Relaxed structures from a DFT study of these cases:
- solid Al(C7H19Si2)2(C5H11Si) (C7H19Si2 has SMILES C[Si](C)(C)[CH-][Si](C)(C)C, C5H11Si has SMILES [CH-]=C[Si](C)(C)C); molecular crystal, 2 formula units per primitive cell
- gaseous Al(C7H19Si2)2(C5H11Si) (C7H19Si2 has SMILES C[Si](C)(C)[CH-][Si](C)(C)C, C5H11Si has SMILES [CH-]=C[Si](C)(C)C); 2 formula units per primitive cell

They can include metastable forms, forms that only their symmetry keeps from distorting, and reference structures, such as a clean host or a free molecule. Many lattices were held, and may come from another functional.

The crystal (Al(C7H19Si2)2(C5H11Si)), relaxed in rev-vdW-DF2 with the lattice free:
{"group": "P-1", "cell": {"a": 10.372, "b": 12.109, "c": 12.382, "alpha": 97.51, "beta": 95.83, "gamma": 106.63}, "sites": [["Al", "2i", 0.3419, 0.2409, 0.7395], ["C", "2i", 0.0109, 0.234, 0.5971], ["C", "2i", 0.0793, 0.8616, 0.9723], ["C", "2i", 0.0819, 0.3978, 0.0993], ["C", "2i", 0.1405, 0.3893, 0.4372], ["C", "2i", 0.1575, 0.2598, 0.9069], ["C", "2i", 0.1713, 0.951, 0.6914], ["C", "2i", 0.1981, 0.1569, 0.4458], ["C", "2i", 0.2005, 0.5465, 0.7408], ["C", "2i", 0.2151, 0.2056, 0.1403], ["C", "2i", 0.2617, 0.8964, 0.256], ["C", "2i", 0.2657, 0.2279, 0.8779], ["C", "2i", 0.2908, 0.6639, 0.3066], ["C", "2i", 0.3222, 0.3518, 0.6416], ["C", "2i", 0.3579, 0.7368, 0.087], ["C", "2i", 0.398, 0.8832, 0.5925], ["C", "2i", 0.4143, 0.9428, 0.8455], ["C", "2i", 0.4502, 0.1381, 0.6968], ["C", "2i", 0.4603, 0.6072, 0.6291], ["C", "2i", 0.4655, 0.5303, 0.8538], ["H", "2i", 0.0037, 0.4199, 0.0464], ["H", "2i", 0.004, 0.6948, 0.3451], ["H", "2i", 0.0143, 0.1626, 0.6434], ["H", "2i", 0.0499, 0.3445, 0.3751], ["H", "2i", 0.054, 0.4011, 0.183], ["H", "2i", 0.0767, 0.9496, 0.0059], ["H", "2i", 0.0805, 0.7993, 0.4658], ["H", "2i", 0.1047, 0.2991, 0.8477], ["H", "2i", 0.1131, 0.1138, 0.3787], ["H", "2i", 0.1144, 0.8654, 0.8914], ["H", "2i", 0.121, 0.8572, 0.6912], ["H", "2i", 0.1232, 0.4679, 0.4811], ["H", "2i", 0.1318, 0.5402, 0.6648], ["H", "2i", 0.1319, 0.9711, 0.6125], ["H", "2i", 0.1381, 0.0012, 0.7582], ["H", "2i", 0.142, 0.4902, 0.7935], ["H", "2i", 0.154, 0.8515, 0.2222], ["H", "2i", 0.1555, 0.8402, 0.0271], ["H", "2i", 0.1732, 0.1923, 0.2176], ["H", "2i", 0.1794, 0.4664, 0.1028], ["H", "2i", 0.183, 0.6207, 0.2722], ["H", "2i", 0.2099, 0.0901, 0.4953], ["H", "2i", 0.2273, 0.4189, 0.3923], ["H", "2i", 0.2291, 0.6373, 0.785], ["H", "2i", 0.2312, 0.1228, 0.1054], ["H", "2i", 0.2518, 0.6918, 0.0484], ["H", "2i", 0.2654, 0.9294, 0.344], ["H", "2i", 0.2917, 0.1853, 0.4084], ["H", "2i", 0.2961, 0.6913, 0.3959], ["H", "2i", 0.2962, 0.9728, 0.215], ["H", "2i", 0.3151, 0.2728, 0.1612], ["H", "2i", 0.3156, 0.1887, 0.9393], ["H", "2i", 0.3377, 0.7913, 0.5893], ["H", "2i", 0.3442, 0.5973, 0.2955], ["H", "2i", 0.3577, 0.8511, 0.848], ["H", "2i", 0.3707, 0.909, 0.5131], ["H", "2i", 0.3903, 0.9976, 0.9143], ["H", "2i", 0.4005, 0.8074, 0.0408], ["H", "2i", 0.4013, 0.6036, 0.5487], ["H", "2i", 0.4095, 0.3541, 0.5955], ["H", "2i", 0.4113, 0.4745, 0.9088], ["H", "2i", 0.4145, 0.6726, 0.0746], ["H", "2i", 0.4369, 0.4881, 0.1526], ["H", "2i", 0.4486, 0.4184, 0.3872], ["H", "2i", 0.4518, 0.1392, 0.6073], ["H", "2i", 0.4764, 0.048, 0.1387], ["H", "2i", 0.4898, 0.6219, 0.8949], ["H", "2i", 0.4937, 0.1123, 0.4003], ["H", "2i", 0.4951, 0.6987, 0.6716], ["Si", "2i", 0.094, 0.2493, 0.0434], ["Si", "2i", 0.1695, 0.286, 0.5324], ["Si", "2i", 0.3586, 0.506, 0.7146], ["Si", "2i", 0.3627, 0.9823, 0.7086], ["Si", "2i", 0.3674, 0.7933, 0.2384]]}

A free molecule (1 Al, 19 C, 49 H and 5 Si atoms), relaxed in rev-vdW-DF2:
74
pbc="F F F"
H -0.994 -0.944 1.929
H -1.291 1.987 1.077
H -2.414 2.723 5.229
H -1.62 3.504 3.842
H -0.792 2.194 4.716
H -1.762 -0.772 4.404
H -3.188 -1.138 3.402
H -3.382 -0.283 4.949
H -4.902 2.082 3.476
H -4.72 1.178 1.951
H -4.131 2.852 2.07
H 0.995 0.689 -4.277
H -0.51 1.567 -4.636
H -0.538 0.155 -3.556
H 1.497 4.444 -2.264
H 0.724 4.17 -3.842
H 2.277 3.388 -3.465
H -1.941 1.953 -1.385
H -1.181 3.474 -0.862
H -1.845 3.329 -2.504
H 4.506 2 -0.937
H 4.521 3.353 0.218
H 3.729 3.542 -1.365
H 3.346 0.225 1.363
H 1.876 0.755 2.229
H 3.393 1.666 2.399
H 1.967 4.232 1.621
H 0.433 3.352 1.454
H 1.02 4.385 0.125
H 1.788 -4.954 -1.994
H 0.769 -5.367 -0.595
H 2.541 -5.385 -0.44
H 3.521 -2.368 -1.978
H 4.212 -2.896 -0.425
H 3.501 -1.274 -0.577
H 2.364 -3.572 1.967
H 0.603 -3.343 1.859
H 1.687 -1.934 1.89
H -2.421 -4.402 -2.906
H -0.725 -4.852 -2.603
H -1.107 -3.518 -3.716
H -1.919 -2.944 1.098
H -1.232 -4.478 0.508
H -2.91 -4.045 0.116
H -3.643 -1.885 -1.836
H -2.416 -0.892 -2.648
H -2.718 -0.694 -0.9
H 2.099 0.688 -1.659
H 0.713 -1.807 -2.221
C -0.815 -0.054 1.299
C -1.438 1.081 1.691
Al 0.285 -0.249 -0.314
C -1.773 2.539 4.352
C -2.734 -0.383 4.063
C -4.231 1.903 2.621
C 0.047 1.044 -3.841
C 1.306 3.686 -3.039
C -1.298 2.787 -1.714
C 3.908 2.837 -0.539
C 2.767 1.108 1.683
C 1.333 3.678 0.909
C 1.693 -4.852 -0.901
C 3.387 -2.327 -0.884
C 1.572 -2.961 1.502
C -1.403 -4.001 -2.77
C -1.893 -3.638 0.243
C -2.644 -1.434 -1.715
C 1.328 1.234 -1.069
C 0.359 -2.006 -1.186
Si -2.549 1.273 3.192
Si 0.366 2.19 -2.373
Si 2.297 2.211 0.218
Si 1.709 -3.037 -0.382
Si -1.354 -2.769 -1.343

A free molecule (1 Al, 19 C, 49 H and 5 Si atoms), relaxed in rev-vdW-DF2:
74
pbc="F F F"
H -1.298 -0.884 1.792
H -1.255 2.062 0.941
H -2.822 2.926 4.91
H -1.816 3.63 3.623
H -1.19 2.281 4.598
H -2.315 -0.619 4.187
H -3.637 -0.901 3.027
H -3.95 -0.015 4.537
H -5.122 2.429 2.876
H -4.823 1.491 1.391
H -4.137 3.123 1.566
H 1.443 0.595 -4.124
H 0.055 1.58 -4.645
H -0.196 0.185 -3.573
H 1.991 4.329 -2.071
H 1.364 4.103 -3.719
H 2.815 3.219 -3.191
H -1.68 2.078 -1.554
H -0.88 3.551 -0.957
H -1.38 3.437 -2.659
H 4.671 1.693 -0.428
H 4.657 3.052 0.719
H 4.056 3.281 -0.941
H 3.155 0.03 1.739
H 1.634 0.661 2.433
H 3.179 1.474 2.77
H 2.035 4.118 1.837
H 0.469 3.35 1.504
H 1.27 4.327 0.247
H 0.587 -5.413 -0.53
H 2.331 -5.499 -0.196
H 1.758 -5.039 -1.817
H 3.573 -2.513 -1.618
H 4.089 -3.087 -0.014
H 3.464 -1.434 -0.21
H 1.984 -3.677 2.188
H 0.253 -3.381 1.903
H 1.381 -2.015 2.048
H -2.319 -4.311 -3.15
H -0.684 -4.835 -2.676
H -0.891 -3.483 -3.813
H -2.158 -2.884 0.899
H -1.484 -4.445 0.368
H -3.095 -3.938 -0.183
H -3.539 -1.752 -2.192
H -2.196 -0.807 -2.869
H -2.666 -0.6 -1.159
H 2.282 0.56 -1.416
H 0.833 -1.854 -2.138
C -0.975 -0.01 1.198
C -1.547 1.172 1.524
Al 0.288 -0.276 -0.279
C -2.095 2.686 4.118
C -3.213 -0.169 3.733
C -4.367 2.192 2.108
C 0.482 1.025 -3.794
C 1.827 3.583 -2.865
C -0.954 2.867 -1.817
C 4.094 2.574 -0.099
C 2.601 0.951 1.99
C 1.444 3.605 1.06
C 1.556 -4.933 -0.739
C 3.337 -2.478 -0.541
C 1.267 -3.037 1.647
C -1.304 -3.955 -2.906
C -2.079 -3.576 0.045
C -2.54 -1.341 -1.967
C 1.486 1.148 -0.906
C 0.37 -2.037 -1.144
Si -2.813 1.458 2.881
Si 0.726 2.157 -2.301
Si 2.371 2.068 0.48
Si 1.59 -3.121 -0.213
Si -1.349 -2.728 -1.475
